Relaxed structures from a DFT study of these cases:
- an inhibitor layer of trimethoxy(propyl)silane (bound by Si(nPr)(OMe)3 + H* → SiC5H13O2* + CH4O) on Cu2O(100) with 5.6 bridging OH per nm² (a model of copper's native oxide)
- a full inhibitor layer of trimethoxy(propyl)silane (bound by Si(nPr)(OMe)3 + H* → SiC5H13O2* + CH4O) on Cu2O(100) with 5.6 bridging OH per nm² (a model of copper's native oxide)

They can include metastable forms and reference structures, such as a clean host or a free molecule. Learned potentials proposed many of the starting structures, and made any amorphous part.

A slab (Cu64H16O40), relaxed in r2SCAN+rVV10 with the first 56 atoms held:
120
Lattice="11.9648 0 0 0 11.9648 0 0 0 30" pbc="T T F"
H 2.984 0.804 6.008
H 8.967 0.816 6.012
H 5.975 3.802 6.002
H 11.955 3.81 6.005
H 2.991 6.791 6.003
H 8.97 6.787 6
H 5.982 9.79 6.003
H 11.963 9.783 6.015
O 5.976 2.989 6.521
O 11.957 2.994 6.521
O 2.989 5.976 6.522
O 8.971 5.975 6.521
O 5.98 8.975 6.521
O 11.962 8.967 6.53
O 2.984 11.954 6.526
O 8.966 11.963 6.525
Cu 1.565 0.014 7.71
Cu 4.402 0.014 7.711
Cu 7.549 0.019 7.712
Cu 10.384 0.017 7.71
Cu 1.411 3.013 7.706
Cu 4.558 3.011 7.706
Cu 7.394 3.013 7.707
Cu 10.54 3.014 7.707
Cu 1.57 6.001 7.707
Cu 4.406 5.999 7.709
Cu 7.552 5.999 7.706
Cu 10.388 6.001 7.708
Cu 1.416 8.988 7.714
Cu 4.563 8.997 7.707
Cu 7.397 8.995 7.708
Cu 10.542 8.988 7.713
O 5.975 0.001 8.656
O 2.984 2.989 8.651
O 8.967 2.991 8.653
O 5.98 5.982 8.652
O 11.962 5.983 8.652
O 2.992 8.972 8.655
O 8.968 8.971 8.656
O 11.957 11.963 8.655
Cu 2.983 1.487 9.713
Cu 5.978 1.505 9.71
Cu 8.969 1.488 9.714
Cu 11.959 1.503 9.708
Cu 2.985 4.491 9.708
Cu 5.98 4.481 9.716
Cu 8.97 4.493 9.71
Cu 11.96 4.482 9.714
Cu 2.989 7.469 9.715
Cu 5.978 7.486 9.708
Cu 8.969 7.469 9.718
Cu 11.961 7.485 9.71
Cu 2.986 10.476 9.71
Cu 5.977 10.463 9.717
Cu 8.969 10.476 9.71
Cu 11.958 10.46 9.715
O 5.99 2.991 10.79
O 11.959 2.989 10.787
O 2.996 5.977 10.789
O 8.963 5.978 10.793
O 0.009 8.969 10.792
O 5.967 8.97 10.792
O 2.978 11.962 10.791
O 8.973 11.963 10.791
Cu 7.481 0 11.865
Cu 1.492 2.985 11.854
Cu 4.499 2.989 11.863
Cu 7.479 2.987 11.867
Cu 10.472 2.985 11.866
Cu 1.508 5.974 11.868
Cu 4.483 5.978 11.87
Cu 7.478 5.977 11.874
Cu 10.464 5.969 11.854
Cu 1.493 8.966 11.875
Cu 4.482 8.97 11.878
Cu 7.465 8.971 11.859
Cu 10.474 8.968 11.854
Cu 1.494 11.955 11.877
Cu 4.472 11.958 11.863
Cu 10.468 11.963 11.861
O 2.994 2.99 12.915
O 8.977 2.99 12.933
O 0 5.959 12.917
O 5.981 5.976 12.939
O 2.985 8.969 12.946
O 8.972 8.977 12.915
O 5.978 11.962 12.921
O 11.958 11.955 12.937
Cu 3.014 1.424 13.872
Cu 8.977 1.412 13.868
Cu 0.026 1.565 13.879
Cu 5.998 1.566 13.875
Cu 0.03 4.394 13.875
Cu 6.002 4.402 13.882
Cu 3.014 4.554 13.874
Cu 8.977 4.571 13.866
Cu 2.996 7.393 13.885
Cu 8.993 7.406 13.868
Cu 0.01 7.531 13.866
Cu 6.006 7.554 13.876
Cu 0.005 10.38 13.882
Cu 6.008 10.391 13.87
Cu 2.99 10.546 13.884
Cu 8.986 10.546 13.872
O 0.058 8.95 15.048
O 2.966 0.01 15.055
O 0.007 2.982 15.066
O 5.979 2.981 15.064
O 2.971 5.967 15.059
O 8.977 5.988 15.057
O 6.01 8.975 15.057
O 8.973 11.962 15.062
H 9.804 0.024 15.553
H 0.82 2.981 15.586
H 6.79 2.978 15.587
H 3.769 5.978 15.602
H 9.807 5.959 15.55
H 11.228 8.942 15.594
H 6.837 8.975 15.556
H 3.763 11.963 15.598

A slab (C10Cu64H40O44Si2), relaxed in r2SCAN+rVV10 with the first 56 atoms held:
160
Lattice="11.9648 0 0 0 11.9648 0 0 0 30" pbc="T T F"
H 2.984 0.804 6.008
H 8.967 0.816 6.012
H 5.975 3.802 6.002
H 11.955 3.81 6.005
H 2.991 6.791 6.003
H 8.97 6.787 6
H 5.982 9.79 6.003
H 11.963 9.783 6.015
O 5.976 2.989 6.521
O 11.957 2.994 6.521
O 2.989 5.976 6.522
O 8.971 5.975 6.521
O 5.98 8.975 6.521
O 11.962 8.967 6.53
O 2.984 11.954 6.526
O 8.966 11.963 6.525
Cu 1.565 0.014 7.71
Cu 4.402 0.014 7.711
Cu 7.549 0.019 7.712
Cu 10.384 0.017 7.71
Cu 1.411 3.013 7.706
Cu 4.558 3.011 7.706
Cu 7.394 3.013 7.707
Cu 10.54 3.014 7.707
Cu 1.57 6.001 7.707
Cu 4.406 5.999 7.709
Cu 7.552 5.999 7.706
Cu 10.388 6.001 7.708
Cu 1.416 8.988 7.714
Cu 4.563 8.997 7.707
Cu 7.397 8.995 7.708
Cu 10.542 8.988 7.713
O 5.975 0.001 8.656
O 2.984 2.989 8.651
O 8.967 2.991 8.653
O 5.98 5.982 8.652
O 11.962 5.983 8.652
O 2.992 8.972 8.655
O 8.968 8.971 8.656
O 11.957 11.963 8.655
Cu 2.983 1.487 9.713
Cu 5.978 1.505 9.71
Cu 8.969 1.488 9.714
Cu 11.959 1.503 9.708
Cu 2.985 4.491 9.708
Cu 5.98 4.481 9.716
Cu 8.97 4.493 9.71
Cu 11.96 4.482 9.714
Cu 2.989 7.469 9.715
Cu 5.978 7.486 9.708
Cu 8.969 7.469 9.718
Cu 11.961 7.485 9.71
Cu 2.986 10.476 9.71
Cu 5.977 10.463 9.717
Cu 8.969 10.476 9.71
Cu 11.958 10.46 9.715
O 0.02 2.99 10.782
O 5.988 2.991 10.784
O 2.956 5.978 10.792
O 9.016 5.978 10.792
O 5.972 8.973 10.79
O 11.952 8.968 10.797
O 3.005 11.961 10.794
O 8.925 11.96 10.792
Cu 1.516 3.004 11.847
Cu 4.472 5.992 11.834
Cu 7.508 5.987 11.843
Cu 1.491 11.941 11.837
Cu 10.433 11.935 11.842
Cu 4.472 0.027 11.905
Cu 7.449 0.013 11.893
Cu 10.499 2.944 11.854
Cu 4.508 3.011 11.866
Cu 7.479 2.961 11.853
Cu 1.488 5.975 11.903
Cu 10.493 5.96 11.889
Cu 1.478 8.947 11.875
Cu 4.489 8.964 11.88
Cu 7.454 8.98 11.88
Cu 10.464 8.977 11.879
O 8.992 2.909 12.892
O 3.01 3.02 12.917
O 5.99 6.013 12.87
O 2.983 8.94 12.937
O 8.959 8.983 12.94
O 11.944 11.913 12.886
O 5.964 0.059 12.979
O 0.001 5.96 12.991
Cu 9.018 4.534 13.74
Cu 2.904 1.398 13.777
Cu 0.052 1.538 13.814
Cu 5.972 4.448 13.839
Cu 9.019 7.386 13.841
Cu 5.957 7.578 13.846
Cu 9.018 1.364 13.879
Cu 6.029 1.648 13.913
Cu 0.125 4.376 13.916
Cu 3.028 4.578 13.889
Cu 3.03 7.38 13.906
Cu 11.961 7.538 13.931
Cu 11.958 10.346 13.856
Cu 5.982 10.421 13.879
Cu 2.875 10.499 13.891
Cu 9.001 10.549 13.9
O 0.153 2.918 15.049
O 9.066 5.922 14.97
O 5.911 8.993 15.05
O 2.743 11.961 14.993
O 5.964 3.08 15.078
O 3.054 5.973 15.109
O 11.916 8.97 15.106
O 9.057 11.949 15.115
H 0.999 2.807 15.518
H 3.919 5.964 15.539
H 9.933 11.944 15.521
H 6.757 3.194 15.63
H 6.721 8.949 15.576
H 0.763 8.992 15.63
H 5.502 11.83 15.879
O 6.768 6.259 16.21
H 10.079 3.394 16.271
Si 8.309 5.722 16.389
H 9.365 8.461 16.443
Si 2.644 0.309 16.582
H 11.837 0.877 16.637
O 2.434 1.955 16.599
H 11.458 11.091 16.585
O 8.167 4.119 16.748
C 5.475 0.132 16.945
H 5.587 1.221 16.974
H 8.955 2.25 17.032
C 9.298 3.286 17.03
H 5.074 7.012 17.066
H 7.592 11.671 17.145
C 0.003 11.881 17.15
H 5.288 5.241 17.238
C 5.796 6.211 17.243
O 1.371 11.537 17.298
H 2.536 3.815 17.434
C 9.04 8.21 17.462
H 7.976 8.47 17.521
H 4.053 10.585 17.529
C 4.122 11.681 17.524
H 6.531 10.341 17.627
C 6.651 11.429 17.644
C 2.738 2.781 17.717
H 10.26 6.431 17.663
C 9.197 6.698 17.692
H 3.794 2.692 17.989
H 9.712 3.529 18.013
H 11.511 11.944 18.14
H 6.241 6.364 18.232
H 10.897 8.898 18.34
H 9.623 10.123 18.297
C 9.822 9.06 18.452
H 4.038 0.018 18.575
H 2.121 2.521 18.584
H 8.843 6.435 18.697
H 6.718 11.733 18.692
H 9.549 8.814 19.481
